Relaxed point defects in Rh2Se9Cl6 (I41/a)

Each is one defect in a periodic cell, named by the atoms that it adds and removes. Nearby atoms may have rearranged, and its site needn't be the most stable one. Unless it was free, the lattice is the bulk crystal's, which may come from another functional.

Rh in place of one Cl atom (Cl23Rh9Se36, charge +1, atomic moments summing to 0.8 μB), loosely relaxed in r2SCAN+rVV10:
68
Lattice="-12.2126 0 0 0 -12.2126 0 -6.1063 -6.1063 11.7714" pbc="T T T"
Se -6.118 -9.383 0.237
Se -12.441 -4.353 0.513
Se -11.684 -2.01 0.488
Se -1.662 -1.18 0.797
Se -10.223 -5.151 0.921
Cl -3.369 -4.476 0.988
Cl -8.526 -1.776 1.137
Cl -7.528 -5.92 1.459
Se -7.932 -9.17 1.755
Se -4.458 -9.458 1.892
Cl -10.668 -11.583 2.14
Cl -1.396 -6.944 2.195
Rh -1.548 -4.572 2.504
Rh -10.429 -1.728 2.525
Cl -5.055 -13.367 2.71
Se -5.057 -7.234 2.852
Se -1.983 -2.285 2.884
Se -7.366 -11.246 3.001
Se -9.969 -4.043 2.993
Rh -7.401 -7.428 3.304
Rh -5.045 -11.123 3.54
Cl -9.771 -7.494 3.691
Se -12.219 -13.578 4.049
Cl -2.771 -11.539 4.063
Se -12.023 -4.899 4.123
Cl -3.155 -4.816 4.279
Cl -8.999 -13.653 4.401
Cl -7.163 -5.565 4.739
Rh -4.328 -13.348 4.935
Se -4.025 -7.521 4.948
Se -8.336 -10.808 5.1
Se -5.094 -9.633 5.412
Se -7.328 -8.657 5.374
Se -12.169 -3.091 5.645
Se -6.075 -14.664 5.706
Se -11.066 -9.438 6.482
Se -13.334 -8.562 6.532
Cl -11.059 -12.574 6.934
Se -14.283 -10.682 6.93
Se -10.131 -7.258 6.856
Cl -15.37 -13.452 6.968
Cl -13.399 -5.446 7.066
Cl -9.322 -4.593 7.312
Se -6.343 -13.266 7.613
Se -6.031 -4.745 7.562
Cl -8.514 -10.614 8.122
Cl -15.873 -7.464 8.15
Rh -10.878 -10.772 8.474
Rh -13.51 -7.288 8.54
Se -16.291 -16.113 8.641
Se -8.315 -14.281 8.701
Se -13.189 -11.127 8.95
Se -11.177 -6.932 8.95
Rh -7.804 -16.585 9.143
Rh -16.701 -13.764 9.059
Cl -16.748 -11.403 9.469
Cl -7.612 -6.725 9.563
Se -10.39 -9.028 10.04
Se -13.943 -9.054 10.096
Cl -10.683 -12.394 10.223
Cl -13.759 -5.75 10.33
Cl -14.725 -13.974 10.371
Cl -9.655 -16.538 10.693
Se -16.507 -17.171 10.77
Se -7.966 -13.159 10.758
Se -6.487 -16.324 11.127
Se -17.943 -13.999 11.079
Se -12.141 -9.06 11.62

Rh in place of one Cl atom (Cl23Rh9Se36, charge -1, atomic moments summing to 0.8 μB), loosely relaxed in r2SCAN+rVV10:
68
Lattice="-12.2126 0 0 0 -12.2126 0 -6.1063 -6.1063 11.7714" pbc="T T T"
Se -5.858 -9.369 0.31
Se -0.464 -3.938 0.507
Se -11.812 -1.738 0.553
Rh -4.233 -11.334 0.86
Se -10.552 -5.037 0.865
Cl -3.639 -4.291 1.095
Se -2.736 -0.85 1.058
Cl -8.543 -1.747 1.151
Cl -7.755 -6.006 1.48
Se -7.727 -9.361 1.798
Se -4.01 -9.17 1.915
Cl -1.546 -6.633 2.123
Cl -10.59 -11.48 2.185
Rh -1.777 -4.275 2.524
Rh -10.47 -1.635 2.534
Se -6.786 -11.35 2.895
Se -10.134 -3.973 2.924
Se -5.166 -6.979 2.967
Se -2.249 -1.977 3.137
Rh -7.472 -7.512 3.321
Rh -4.589 -10.804 3.477
Cl -9.862 -7.775 3.623
Cl -2.226 -10.727 3.924
Se -12.247 -13.395 4.048
Se -12.207 -4.712 4.063
Cl -8.933 -13.698 4.411
Cl -3.249 -4.583 4.402
Cl -4.898 -12.884 4.633
Cl -7.525 -5.672 4.785
Se -8.098 -11.022 4.919
Se -4.13 -7.281 5.057
Se -7.291 -8.823 5.34
Se -4.96 -9.48 5.518
Se -12.225 -2.942 5.619
Se -6.09 -15.332 6.033
Se -11.084 -9.653 6.507
Se -13.382 -8.798 6.533
Se -10.166 -7.468 6.781
Se -14.277 -10.981 6.932
Cl -11.004 -12.756 7.049
Cl -13.409 -5.634 6.986
Cl -9.358 -4.658 7.288
Cl -15.046 -13.717 7.398
Se -6.133 -13.564 7.602
Se -6.032 -4.897 7.569
Cl -8.509 -10.792 8.191
Cl -15.905 -7.575 8.217
Rh -10.877 -10.93 8.543
Rh -13.534 -7.444 8.507
Se -16.186 -16.291 8.728
Se -8.207 -14.347 8.72
Se -11.199 -7.101 8.872
Se -13.209 -11.277 9.023
Rh -7.811 -16.704 9.105
Rh -16.599 -13.983 9.189
Cl -7.677 -6.858 9.407
Cl -16.798 -11.622 9.558
Se -13.968 -9.171 10.108
Se -10.417 -9.146 10.058
Cl -10.646 -12.508 10.327
Cl -13.715 -5.822 10.277
Cl -9.82 -16.608 10.398
Cl -14.773 -14.137 10.683
Se -16.505 -17.4 10.783
Se -7.892 -13.317 10.837
Se -6.508 -16.563 11.131
Se -17.925 -14.241 11.185
Se -12.177 -9.103 11.647

Rh in place of one Cl atom (Cl23Rh9Se36, charge -3, atomic moments summing to 0.8 μB), loosely relaxed in r2SCAN+rVV10:
68
Lattice="-12.2126 0 0 0 -12.2126 0 -6.1063 -6.1063 11.7714" pbc="T T T"
Se -6.016 -9.359 0.274
Se -11.787 -1.994 0.519
Se -0.337 -4.326 0.55
Se -10.326 -5.196 0.913
Se -1.771 -1.11 0.872
Cl -3.499 -4.422 1.085
Cl -8.588 -1.78 1.151
Cl -7.671 -5.98 1.391
Cl -4.466 -12.635 1.82
Se -7.822 -9.439 1.78
Se -4.314 -9.194 1.877
Cl -10.7 -11.633 2.219
Cl -1.503 -6.901 2.245
Rh -1.649 -4.525 2.557
Rh -10.488 -1.789 2.552
Se -5.209 -7.175 3.006
Se -10.032 -4.103 2.979
Se -2.068 -2.212 2.968
Se -6.89 -11.417 3.18
Rh -7.582 -7.546 3.24
Cl -9.966 -7.687 3.447
Rh -4.61 -10.916 3.592
Cl -2.267 -11.152 3.931
Se -12.24 -13.615 4.107
Se -12.091 -4.927 4.117
Cl -9.024 -13.815 4.433
Cl -3.187 -4.67 4.375
Cl -7.484 -5.657 4.682
Se -8.226 -10.919 5.041
Se -4.217 -7.437 5.109
Se -5.314 -13.956 5.159
Se -7.461 -8.7 5.326
Se -4.953 -9.764 5.622
Se -12.163 -3.156 5.674
Rh -3.71 -12.202 5.786
Se -11.272 -9.632 6.482
Se -13.519 -8.659 6.489
Se -10.24 -7.463 6.776
Cl -11.222 -12.7 6.985
Cl -13.393 -5.489 7.068
Se -5.662 -12.965 7.198
Se -15.066 -10.426 7.226
Cl -9.468 -4.807 7.332
Cl -14.702 -13.734 7.369
Se -6.152 -4.734 7.451
Cl -8.658 -10.69 8.114
Cl -15.937 -7.337 8.219
Se -8.212 -14.375 8.434
Se -16.408 -16.239 8.504
Rh -11.033 -10.895 8.516
Rh -13.569 -7.349 8.518
Se -11.227 -7.053 8.882
Rh -16.477 -13.891 9.02
Rh -7.906 -16.68 9.106
Se -13.313 -11.221 9.085
Cl -16.617 -11.504 9.594
Cl -7.706 -6.862 9.621
Se -10.484 -9.134 10.032
Se -13.993 -9.129 10.09
Cl -10.778 -12.441 10.3
Cl -13.721 -5.817 10.33
Se -7.952 -13.236 10.431
Se -16.625 -17.243 10.692
Cl -9.718 -16.605 10.692
Cl -14.851 -14.236 10.732
Se -5.758 -14.01 10.892
Se -6.559 -16.353 11.029
Se -12.208 -9.015 11.638

Se in place of one Rh atom (Cl24Rh7Se37, charge +1), loosely relaxed in r2SCAN+rVV10:
68
Lattice="-12.2126 0 0 0 -12.2126 0 -6.1063 -6.1063 11.7714" pbc="T T T"
Se -6.05 -9.204 0.191
Se -0.385 -4.219 0.536
Se -11.813 -1.912 0.551
Se -10.403 -5.11 0.913
Se -1.785 -1.007 0.93
Cl -3.535 -4.32 1.041
Cl -8.658 -1.767 1.119
Cl -4.507 -12.431 1.527
Cl -7.66 -5.869 1.474
Se -7.85 -9.214 1.722
Se -4.3 -9.117 1.768
Cl -10.695 -11.555 2.202
Cl -1.546 -6.799 2.179
Rh -1.706 -4.432 2.535
Rh -10.519 -1.705 2.569
Se -7.056 -11.272 2.872
Se -5.116 -7.039 2.852
Se -10.09 -4.029 2.992
Se -2.14 -2.117 2.98
Rh -4.738 -10.878 3.336
Rh -7.441 -7.434 3.274
Cl -9.806 -7.579 3.634
Cl -2.377 -10.742 3.768
Se -12.303 -13.528 4.114
Se -12.155 -4.853 4.098
Cl -3.274 -4.65 4.336
Cl -8.992 -13.664 4.394
Cl -4.875 -12.72 4.805
Cl -7.345 -5.605 4.774
Se -8.184 -10.924 4.906
Se -4.058 -7.363 4.941
Se -4.97 -9.546 5.324
Se -7.271 -8.741 5.281
Se -12.261 -3.094 5.663
Se -6.113 -15.284 6.06
Se -11.088 -9.432 6.319
Se -13.4 -8.736 6.453
Se -14.27 -10.964 6.782
Se -10.147 -7.289 6.81
Cl -10.984 -12.759 7.013
Cl -13.491 -5.604 6.969
Cl -15.025 -13.685 7.384
Cl -9.367 -4.667 7.382
Se -6.164 -13.511 7.623
Se -6.034 -4.843 7.609
Cl -15.944 -7.624 8.097
Cl -8.389 -10.645 8.21
Se -10.785 -11.004 8.539
Rh -13.584 -7.426 8.458
Se -16.19 -16.244 8.744
Se -8.205 -14.323 8.78
Se -11.275 -6.947 8.879
Se -13.435 -11.282 8.965
Rh -7.798 -16.653 9.182
Rh -16.597 -13.919 9.177
Cl -16.783 -11.551 9.525
Cl -7.635 -6.805 9.52
Se -14.023 -9.149 10.056
Se -10.418 -8.837 10.216
Cl -13.778 -5.867 10.262
Cl -10.756 -12.484 10.419
Cl -9.639 -16.556 10.668
Cl -14.776 -14.023 10.681
Se -16.511 -17.345 10.811
Se -7.854 -13.275 10.878
Se -6.487 -16.467 11.187
Se -17.889 -14.158 11.187
Se -12.26 -9.08 11.639

Se in place of one Rh atom (Cl24Rh7Se37, charge +3), loosely relaxed in r2SCAN+rVV10:
68
Lattice="-12.2126 0 0 0 -12.2126 0 -6.1063 -6.1063 11.7714" pbc="T T T"
Se -5.987 -9.195 0.183
Se -0.385 -4.195 0.509
Se -11.792 -1.899 0.524
Se -10.411 -5.107 0.916
Se -1.78 -0.991 0.879
Cl -3.584 -4.358 0.998
Cl -8.606 -1.774 1.167
Cl -4.502 -12.423 1.501
Cl -7.665 -5.826 1.498
Se -7.813 -9.202 1.693
Se -4.253 -9.125 1.779
Cl -1.547 -6.768 2.133
Cl -10.679 -11.56 2.18
Rh -1.736 -4.413 2.494
Rh -10.528 -1.704 2.562
Se -7.041 -11.276 2.852
Se -5.085 -7.05 2.851
Se -2.162 -2.085 2.937
Se -10.103 -4.026 2.997
Rh -4.726 -10.893 3.336
Rh -7.416 -7.422 3.268
Cl -9.771 -7.558 3.687
Cl -2.362 -10.755 3.781
Se -12.33 -13.511 4.088
Se -12.189 -4.848 4.06
Cl -3.262 -4.669 4.317
Cl -9.062 -13.645 4.429
Cl -4.866 -12.75 4.776
Cl -7.293 -5.615 4.78
Se -8.194 -10.919 4.866
Se -4.037 -7.384 4.945
Se -4.965 -9.567 5.33
Se -7.261 -8.751 5.268
Se -12.324 -3.087 5.628
Se -6.057 -15.32 6.058
Se -11.106 -9.414 6.305
Se -13.399 -8.693 6.462
Se -14.298 -10.927 6.728
Se -10.084 -7.327 6.867
Cl -13.428 -5.613 6.992
Cl -10.981 -12.693 7.065
Cl -14.998 -13.632 7.391
Cl -9.313 -4.754 7.38
Se -6.135 -13.544 7.615
Se -5.964 -4.874 7.621
Cl -15.902 -7.614 8.115
Cl -8.578 -10.769 8.294
Rh -13.554 -7.415 8.5
Se -10.887 -11.018 8.561
Se -16.131 -16.246 8.752
Se -8.16 -14.379 8.774
Se -11.234 -6.962 8.933
Se -13.612 -11.266 8.969
Rh -7.751 -16.706 9.183
Rh -16.565 -13.915 9.187
Cl -16.812 -11.554 9.523
Cl -7.598 -6.861 9.517
Se -14.077 -9.129 10.102
Cl -10.835 -12.505 10.336
Se -10.425 -8.829 10.321
Cl -13.715 -5.862 10.308
Cl -9.598 -16.609 10.658
Cl -14.716 -13.913 10.656
Se -16.447 -17.331 10.829
Se -7.824 -13.31 10.867
Se -6.44 -16.487 11.185
Se -17.863 -14.175 11.196
Se -12.293 -9.184 11.687

Se in place of one Rh atom (Cl24Rh7Se37, charge -1), loosely relaxed in r2SCAN+rVV10:
68
Lattice="-12.2126 0 0 0 -12.2126 0 -6.1063 -6.1063 11.7714" pbc="T T T"
Se -6.075 -9.208 0.144
Se -0.354 -4.151 0.496
Se -11.745 -1.845 0.667
Se -10.375 -5.045 0.85
Cl -3.506 -4.126 0.956
Se -1.689 -0.933 1.068
Cl -8.636 -1.811 1.241
Cl -7.626 -5.886 1.407
Cl -4.478 -12.365 1.503
Se -7.855 -9.229 1.691
Se -4.319 -9.11 1.716
Cl -1.685 -6.767 2.003
Cl -10.65 -11.561 2.318
Rh -1.695 -4.42 2.459
Rh -10.485 -1.725 2.694
Se -5.1 -7.032 2.814
Se -7.069 -11.27 2.869
Se -10.129 -4.089 3.021
Se -2.057 -2.132 3.057
Rh -7.426 -7.439 3.225
Rh -4.75 -10.854 3.303
Cl -9.786 -7.631 3.544
Cl -2.389 -10.71 3.707
Se -12.14 -4.966 3.993
Se -12.233 -13.621 4.307
Cl -3.275 -4.658 4.254
Cl -9.03 -13.649 4.583
Cl -4.896 -12.717 4.737
Cl -7.314 -5.596 4.706
Se -8.137 -10.913 4.942
Se -4.02 -7.359 4.902
Se -4.957 -9.522 5.3
Se -7.254 -8.708 5.258
Se -12.183 -3.189 5.866
Se -6.086 -15.259 6.042
Se -13.296 -8.82 6.446
Se -10.97 -9.48 6.469
Se -14.164 -11.054 6.766
Se -10.102 -7.282 6.837
Cl -13.613 -5.689 6.906
Cl -15.181 -13.709 7.279
Cl -9.284 -4.624 7.288
Se -6.189 -13.475 7.594
Se -6.013 -4.817 7.586
Cl -11.846 -13.976 7.735
Cl -8.29 -10.581 8.087
Cl -15.955 -7.756 8.077
Rh -13.599 -7.493 8.421
Se -10.715 -10.978 8.557
Se -8.235 -14.278 8.717
Se -16.187 -16.213 8.751
Se -11.337 -6.741 8.823
Se -13.194 -11.4 8.884
Rh -7.79 -16.61 9.136
Rh -16.637 -13.896 9.157
Cl -16.761 -11.528 9.495
Cl -7.581 -6.758 9.504
Se -13.873 -9.266 10.018
Cl -13.858 -5.922 10.234
Cl -10.625 -12.597 10.473
Se -10.292 -8.159 10.472
Cl -9.645 -16.522 10.599
Cl -14.774 -14.031 10.615
Se -16.539 -17.328 10.8
Se -7.94 -13.243 10.845
Se -6.502 -16.397 11.16
Se -17.921 -14.09 11.175
Se -12.187 -8.972 11.604

Se in place of one Rh atom (Cl24Rh7Se37, charge -3), loosely relaxed in r2SCAN+rVV10:
68
Lattice="-12.2126 0 0 0 -12.2126 0 -6.1063 -6.1063 11.7714" pbc="T T T"
Se -6.108 -9.171 0.106
Se -0.371 -4.225 0.504
Se -11.778 -1.915 0.604
Se -10.377 -5.08 0.896
Se -1.733 -1.002 0.937
Cl -3.529 -4.172 0.956
Cl -8.688 -1.853 1.255
Cl -4.513 -12.42 1.366
Cl -7.649 -5.82 1.419
Se -7.857 -9.218 1.669
Se -4.337 -9.108 1.668
Cl -1.656 -6.802 2.083
Cl -10.75 -11.576 2.291
Rh -1.73 -4.441 2.467
Rh -10.571 -1.736 2.665
Se -7.064 -11.285 2.784
Se -5.084 -7.073 2.791
Se -2.133 -2.141 2.974
Se -10.172 -4.078 3.053
Rh -4.749 -10.931 3.181
Rh -7.411 -7.414 3.191
Cl -2.378 -10.841 3.534
Cl -9.792 -7.567 3.532
Se -12.211 -4.922 4.056
Se -12.342 -13.594 4.243
Cl -3.311 -4.677 4.244
Cl -9.141 -13.61 4.56
Cl -4.965 -12.812 4.614
Cl -7.217 -5.591 4.702
Se -8.266 -10.794 4.795
Se -3.727 -7.651 4.845
Se -4.91 -9.652 5.212
Se -7.206 -8.7 5.192
Se -12.255 -3.138 5.815
Se -6.06 -15.26 6.108
Se -10.579 -9.698 6.385
Se -13.656 -8.588 6.409
Se -14.184 -10.873 6.824
Se -10.115 -7.387 6.866
Cl -13.806 -5.576 7.018
Cl -15.208 -13.755 7.321
Cl -9.245 -4.552 7.298
Cl -11.787 -13.633 7.523
Se -6.168 -13.498 7.68
Se -5.985 -4.811 7.657
Se -10.127 -10.865 8.314
Cl -7.782 -10.546 8.441
Cl -16.166 -7.607 8.453
Rh -13.799 -7.434 8.506
Se -12.901 -11.303 8.732
Se -11.474 -6.793 8.718
Se -8.251 -14.279 8.782
Se -16.169 -16.215 8.86
Rh -7.783 -16.604 9.184
Rh -16.617 -13.906 9.24
Cl -7.556 -6.757 9.548
Cl -16.729 -11.537 9.588
Se -13.886 -9.354 9.935
Se -10.415 -8.173 10.399
Cl -13.849 -5.881 10.413
Cl -9.68 -16.562 10.58
Cl -14.709 -13.986 10.622
Cl -10.525 -12.767 10.613
Se -16.536 -17.29 10.933
Se -8.056 -13.28 10.939
Se -6.521 -16.363 11.231
Se -17.923 -14.092 11.25
Se -12.267 -8.944 11.579

Se in place of one Rh atom (Cl24Rh7Se37, charge -5), relaxed in r2SCAN+rVV10:
68
Lattice="-12.2126 0 0 0 -12.2126 0 -6.1063 -6.1063 11.7714" pbc="T T T"
Se -6.132 -9.118 0.1
Se -0.468 -4.225 0.524
Se -11.669 -1.916 0.702
Se -10.743 -5.514 0.793
Se -1.545 -0.865 1.033
Cl -3.594 -4.086 1.057
Cl -4.496 -12.371 1.361
Cl -7.684 -5.876 1.408
Cl -8.601 -1.928 1.395
Se -7.863 -9.212 1.677
Se -4.355 -9.072 1.657
Cl -1.723 -6.781 2.161
Cl -10.679 -11.518 2.384
Rh -1.754 -4.414 2.538
Se -7.077 -11.267 2.797
Se -5.087 -7.043 2.806
Rh -10.511 -1.713 2.776
Se -2.1 -2.116 3.016
Se -10.147 -4.055 3.12
Rh -4.765 -10.895 3.177
Rh -7.403 -7.41 3.205
Cl -2.389 -10.799 3.538
Cl -9.789 -7.58 3.544
Se -12.156 -4.887 4.064
Se -12.316 -13.6 4.305
Cl -3.318 -4.66 4.336
Cl -5.011 -12.789 4.588
Cl -9.141 -13.521 4.699
Cl -7.196 -5.571 4.683
Se -8.291 -10.746 4.838
Se -3.726 -7.644 4.867
Se -4.907 -9.645 5.233
Se -7.197 -8.669 5.227
Se -12.307 -3.177 5.838
Se -6.126 -15.265 6.122
Se -10.573 -9.759 6.411
Se -13.631 -8.578 6.375
Se -14.046 -10.918 6.652
Se -10.145 -7.414 6.792
Cl -15.225 -13.889 7.121
Cl -13.81 -5.585 7.074
Cl -9.312 -4.531 7.2
Se -6.236 -13.462 7.649
Cl -11.821 -13.71 7.655
Se -5.969 -4.803 7.669
Se -10.202 -10.886 8.403
Cl -7.828 -10.556 8.516
Cl -16.138 -7.642 8.474
Rh -13.767 -7.477 8.509
Se -12.916 -11.378 8.656
Se -11.437 -6.846 8.707
Se -16.197 -16.104 8.94
Se -8.209 -14.331 8.884
Cl -16.619 -11.357 9.033
Rh -7.83 -16.71 9.123
Rh -16.587 -13.734 9.099
Cl -7.713 -6.878 9.294
Se -13.865 -9.407 9.9
Se -10.361 -8.13 10.441
Cl -13.743 -5.982 10.44
Cl -9.744 -16.604 10.508
Cl -14.645 -13.822 10.465
Cl -10.533 -12.782 10.676
Se -16.689 -17.251 10.919
Se -7.869 -13.266 10.983
Se -6.695 -16.551 11.245
Se -17.674 -13.729 11.252
Se -12.201 -9.157 11.514

Se in place of one Rh atom (Cl24Rh7Se37, charge +2, atomic moments summing to 0.7 μB), loosely relaxed in r2SCAN+rVV10:
68
Lattice="-12.2126 0 0 0 -12.2126 0 -6.1063 -6.1063 11.7714" pbc="T T T"
Se -6.022 -9.212 0.186
Se -0.375 -4.204 0.525
Se -11.803 -1.899 0.55
Se -10.399 -5.102 0.919
Se -1.786 -0.998 0.909
Cl -3.543 -4.356 1.001
Cl -8.632 -1.767 1.147
Cl -4.512 -12.437 1.52
Cl -7.647 -5.841 1.475
Se -7.829 -9.205 1.713
Se -4.278 -9.131 1.771
Cl -10.691 -11.552 2.204
Cl -1.527 -6.782 2.156
Rh -1.711 -4.423 2.515
Rh -10.52 -1.698 2.573
Se -7.058 -11.28 2.861
Se -5.097 -7.058 2.854
Se -10.095 -4.021 3.001
Se -2.154 -2.106 2.956
Rh -4.744 -10.884 3.336
Rh -7.428 -7.419 3.265
Cl -9.789 -7.564 3.643
Cl -2.38 -10.759 3.774
Se -12.32 -13.521 4.099
Se -12.167 -4.849 4.086
Cl -3.266 -4.662 4.318
Cl -9.038 -13.651 4.431
Cl -4.882 -12.731 4.796
Cl -7.321 -5.595 4.762
Se -8.187 -10.909 4.891
Se -4.042 -7.38 4.942
Se -4.965 -9.559 5.333
Se -7.258 -8.735 5.264
Se -12.298 -3.084 5.651
Se -6.072 -15.298 6.058
Se -11.104 -9.43 6.308
Se -13.399 -8.715 6.451
Se -14.288 -10.939 6.756
Se -10.098 -7.327 6.835
Cl -13.45 -5.606 6.983
Cl -10.954 -12.711 7.066
Cl -15.011 -13.651 7.393
Cl -9.335 -4.717 7.379
Se -6.144 -13.526 7.616
Se -5.989 -4.854 7.615
Cl -15.912 -7.612 8.108
Cl -8.5 -10.765 8.259
Rh -13.558 -7.423 8.477
Se -10.825 -11.038 8.565
Se -16.148 -16.243 8.748
Se -8.162 -14.374 8.779
Se -11.245 -6.96 8.894
Se -13.523 -11.271 8.961
Rh -7.769 -16.702 9.18
Rh -16.588 -13.922 9.187
Cl -16.812 -11.555 9.53
Cl -7.604 -6.85 9.51
Se -14.045 -9.137 10.072
Se -10.413 -8.813 10.281
Cl -13.728 -5.869 10.284
Cl -10.813 -12.519 10.352
Cl -9.604 -16.6 10.671
Cl -14.75 -13.974 10.676
Se -16.466 -17.33 10.823
Se -7.831 -13.293 10.861
Se -6.455 -16.479 11.178
Se -17.873 -14.163 11.205
Se -12.267 -9.138 11.662

Se in place of one Rh atom (Cl24Rh7Se37, charge -2, atomic moments summing to 0.7 μB), loosely relaxed in r2SCAN+rVV10:
68
Lattice="-12.2126 0 0 0 -12.2126 0 -6.1063 -6.1063 11.7714" pbc="T T T"
Se -6.102 -9.177 0.089
Se -0.386 -4.212 0.53
Se -11.79 -1.906 0.591
Se -10.401 -5.085 0.912
Se -1.752 -1.003 0.935
Cl -3.549 -4.178 1.006
Cl -8.681 -1.847 1.216
Cl -4.55 -12.485 1.363
Cl -7.667 -5.818 1.426
Se -7.865 -9.202 1.642
Se -4.337 -9.118 1.653
Cl -1.629 -6.778 2.106
Cl -10.732 -11.561 2.27
Rh -1.735 -4.419 2.505
Rh -10.558 -1.716 2.639
Se -7.072 -11.275 2.762
Se -5.082 -7.071 2.764
Se -10.162 -4.056 3.047
Se -2.133 -2.115 2.989
Rh -4.754 -10.944 3.166
Rh -7.402 -7.42 3.186
Cl -2.386 -10.853 3.524
Cl -9.784 -7.565 3.554
Se -12.212 -4.881 4.091
Se -12.324 -13.55 4.205
Cl -3.302 -4.672 4.286
Cl -9.112 -13.605 4.522
Cl -4.975 -12.802 4.628
Cl -7.22 -5.6 4.705
Se -8.231 -10.814 4.789
Se -3.746 -7.623 4.822
Se -4.89 -9.654 5.178
Se -7.186 -8.712 5.181
Se -12.22 -3.091 5.774
Se -6.087 -15.271 6.111
Se -10.619 -9.684 6.41
Se -13.691 -8.572 6.391
Se -14.193 -10.856 6.822
Se -10.071 -7.419 6.903
Cl -13.723 -5.559 7.041
Cl -15.184 -13.756 7.336
Cl -9.276 -4.61 7.335
Cl -11.69 -13.375 7.409
Se -6.175 -13.515 7.687
Se -5.99 -4.826 7.657
Se -10.159 -10.809 8.399
Cl -16.149 -7.556 8.418
Cl -7.856 -10.438 8.529
Rh -13.788 -7.437 8.502
Se -12.921 -11.304 8.746
Se -11.454 -6.902 8.743
Se -16.169 -16.224 8.848
Se -8.249 -14.303 8.801
Rh -7.783 -16.631 9.197
Rh -16.615 -13.914 9.235
Cl -16.771 -11.546 9.588
Cl -7.572 -6.781 9.558
Se -13.968 -9.349 9.927
Se -10.444 -8.456 10.345
Cl -13.812 -5.901 10.41
Cl -9.671 -16.594 10.609
Cl -14.714 -13.976 10.623
Cl -10.529 -12.648 10.596
Se -16.521 -17.301 10.923
Se -8.004 -13.285 10.94
Se -6.509 -16.4 11.238
Se -17.918 -14.121 11.246
Se -12.302 -9.05 11.574

Se in place of one Cl atom (Cl23Rh8Se37, charge +1), loosely relaxed in r2SCAN+rVV10:
68
Lattice="-12.2126 0 0 0 -12.2126 0 -6.1063 -6.1063 11.7714" pbc="T T T"
Se -6.234 -8.75 0.142
Se -0.35 -4.235 0.638
Se -11.626 -2.007 0.6
Se -10.401 -5.19 0.996
Se -1.636 -1.011 0.962
Se -4.334 -12.204 1.099
Cl -3.5 -4.235 1.145
Cl -8.456 -1.908 1.161
Se -4.387 -8.728 1.641
Cl -7.681 -5.736 1.642
Se -7.951 -8.974 1.731
Cl -10.486 -11.622 2.18
Cl -1.566 -6.756 2.278
Se -7.081 -11.083 2.627
Rh -1.665 -4.392 2.642
Rh -10.321 -1.778 2.601
Rh -4.714 -10.647 2.957
Se -5.196 -6.814 2.981
Se -10.031 -4.102 3.065
Se -1.934 -2.051 3.064
Cl -4.973 -13.127 3.269
Rh -7.491 -7.348 3.41
Cl -2.389 -10.573 3.488
Cl -9.85 -7.63 3.744
Se -12.069 -13.511 4.151
Se -12.116 -4.843 4.193
Cl -8.766 -13.717 4.403
Cl -3.24 -4.57 4.451
Se -8.037 -10.986 4.807
Se -4.025 -7.311 4.961
Cl -7.477 -5.619 5.008
Se -4.914 -9.544 5.151
Se -7.206 -8.789 5.318
Se -12.117 -3.052 5.737
Se -6.348 -15.393 6.196
Se -11.074 -9.595 6.462
Se -13.373 -8.746 6.479
Se -14.317 -10.907 6.83
Se -10.159 -7.424 6.869
Cl -10.966 -12.791 6.981
Cl -13.443 -5.612 7.05
Cl -15.386 -13.593 7.233
Cl -9.447 -4.715 7.635
Se -6.344 -13.581 7.703
Se -6.136 -4.897 7.793
Cl -8.51 -10.816 8.024
Cl -15.93 -7.604 8.144
Rh -10.866 -10.942 8.436
Rh -13.566 -7.473 8.508
Se -16.262 -16.214 8.801
Se -8.338 -14.4 8.935
Se -13.201 -11.307 8.862
Se -11.242 -7.118 8.944
Rh -16.729 -13.891 9.199
Rh -7.852 -16.731 9.403
Cl -16.948 -11.54 9.544
Cl -7.619 -6.875 9.668
Se -10.445 -9.196 10.008
Se -13.995 -9.26 10.052
Cl -10.659 -12.463 10.284
Cl -13.795 -5.897 10.307
Cl -14.823 -13.878 10.599
Se -16.459 -17.3 10.902
Cl -9.802 -16.77 10.939
Se -7.941 -13.251 10.951
Se -17.943 -14.117 11.263
Se -6.457 -16.442 11.355
Se -12.201 -9.265 11.589

Se in place of one Cl atom (Cl23Rh8Se37, charge +3), loosely relaxed in r2SCAN+rVV10:
68
Lattice="-12.2126 0 0 0 -12.2126 0 -6.1063 -6.1063 11.7714" pbc="T T T"
Se -6.276 -8.681 0.116
Se -11.619 -2.056 0.606
Se -0.365 -4.293 0.663
Se -1.689 -1.183 0.913
Se -4.284 -12.183 1.049
Se -10.365 -5.164 0.979
Cl -8.45 -1.819 1.138
Cl -3.491 -4.241 1.183
Se -4.423 -8.673 1.599
Cl -7.673 -5.694 1.635
Se -7.991 -8.927 1.712
Cl -10.577 -11.632 2.172
Cl -1.567 -6.794 2.289
Se -7.172 -11.056 2.599
Rh -10.324 -1.771 2.588
Rh -1.656 -4.444 2.685
Rh -4.761 -10.662 2.847
Se -5.213 -6.796 2.993
Se -10.008 -4.104 3.069
Se -1.938 -2.1 3.099
Cl -4.96 -13.123 3.212
Cl -2.454 -10.552 3.428
Rh -7.511 -7.318 3.409
Cl -9.871 -7.584 3.728
Se -12.064 -13.526 4.162
Se -12.071 -4.863 4.214
Cl -8.775 -13.684 4.373
Cl -3.197 -4.64 4.505
Se -8.055 -10.965 4.807
Se -4.015 -7.346 4.945
Cl -7.497 -5.603 5.015
Se -4.922 -9.577 5.082
Se -7.196 -8.772 5.303
Se -12.093 -3.062 5.756
Se -6.343 -15.393 6.202
Se -11.103 -9.614 6.448
Se -13.394 -8.754 6.506
Se -10.16 -7.446 6.84
Se -14.348 -10.909 6.889
Cl -10.981 -12.801 6.989
Cl -13.388 -5.625 7.038
Cl -15.383 -13.567 7.268
Se -6.333 -13.581 7.715
Cl -9.459 -4.754 7.664
Se -6.128 -4.898 7.8
Cl -8.522 -10.825 7.979
Cl -15.901 -7.585 8.161
Rh -10.868 -10.949 8.433
Rh -13.548 -7.454 8.526
Se -16.25 -16.209 8.8
Se -8.327 -14.412 8.92
Se -13.194 -11.312 8.898
Se -11.213 -7.121 8.933
Rh -16.727 -13.89 9.222
Rh -7.844 -16.747 9.406
Cl -16.962 -11.541 9.592
Cl -7.627 -6.882 9.736
Se -10.398 -9.197 9.983
Se -13.952 -9.251 10.092
Cl -10.64 -12.446 10.299
Cl -13.743 -5.835 10.286
Cl -14.832 -13.838 10.625
Se -16.435 -17.296 10.902
Cl -9.789 -16.751 10.976
Se -7.955 -13.286 10.957
Se -17.952 -14.129 11.282
Se -6.439 -16.466 11.35
Se -12.131 -9.193 11.607
